Relaxed structures: Im-3m Na(110) on Pm-3m SrMg(110)

4 cells of Na(110) on 2 of SrMg(110), with [1-11] along [1-11]; the film is strained by −0.1% and −0.1% in the plane and +0.3% along its normal. The learned potential PET-MAD placed the film on the substrate, for up to three pairs of terminations. DFT then relaxed up to 6 Å on each side of the interface, with the rest of the substrate held and the rest of the film rigid, and the same atoms of each slab alone.

The interface (Mg8Na16Sr8), relaxed in r2SCAN+rVV10:
32
Lattice="4.1791 5.9101 0 -4.1791 5.9101 0 0 0 34.56" pbc="T T F"
Sr 0 2.946 6.912
Sr 0 8.857 6.912
Mg -2.09 5.902 7.117
Mg 2.089 5.902 7.117
Mg -2.087 2.956 9.811
Mg -2.087 8.866 9.811
Sr -4.179 5.909 9.918
Sr 0.001 5.909 9.918
Sr 0.006 2.965 12.842
Sr 0.004 8.875 12.85
Mg -2.086 5.917 12.853
Mg 2.091 5.916 12.854
Sr 0.007 0.015 15.705
Sr 0.007 5.949 15.71
Mg -2.061 2.983 15.799
Mg 2.072 2.98 15.804
Na -0.001 3.015 18.571
Na 0.011 8.915 18.564
Na -2.085 5.976 18.97
Na 2.108 5.975 18.97
Na -2.055 3.122 21.715
Na 2.102 3.112 21.699
Na 0.025 6.096 21.834
Na 0.011 0.163 21.857
Na 0.031 3.166 24.773
Na -2.058 6.121 24.773
Na 2.121 6.121 24.773
Na 0.031 9.076 24.773
Na 0.032 0.214 27.737
Na -2.058 3.17 27.737
Na 2.121 3.17 27.737
Na 0.032 6.125 27.737

The strained slab of Im-3m Na(110) alone (Na16), relaxed in r2SCAN+rVV10:
16
Lattice="4.1791 5.9101 0 -4.1791 5.9101 0 0 0 22.4" pbc="T T F"
Na 0.008 3.225 6.752
Na -2.047 6.14 6.79
Na 2.145 6.167 6.767
Na 0.033 9.067 6.776
Na 0.022 0.258 9.715
Na -2.085 3.224 9.717
Na 2.127 3.156 9.676
Na 0.028 6.195 9.684
Na 0.044 3.17 12.684
Na -2.046 6.125 12.684
Na 2.133 6.125 12.684
Na 0.044 9.08 12.684
Na 0.044 0.219 15.648
Na -2.046 3.174 15.648
Na 2.133 3.174 15.648
Na 0.044 6.129 15.648
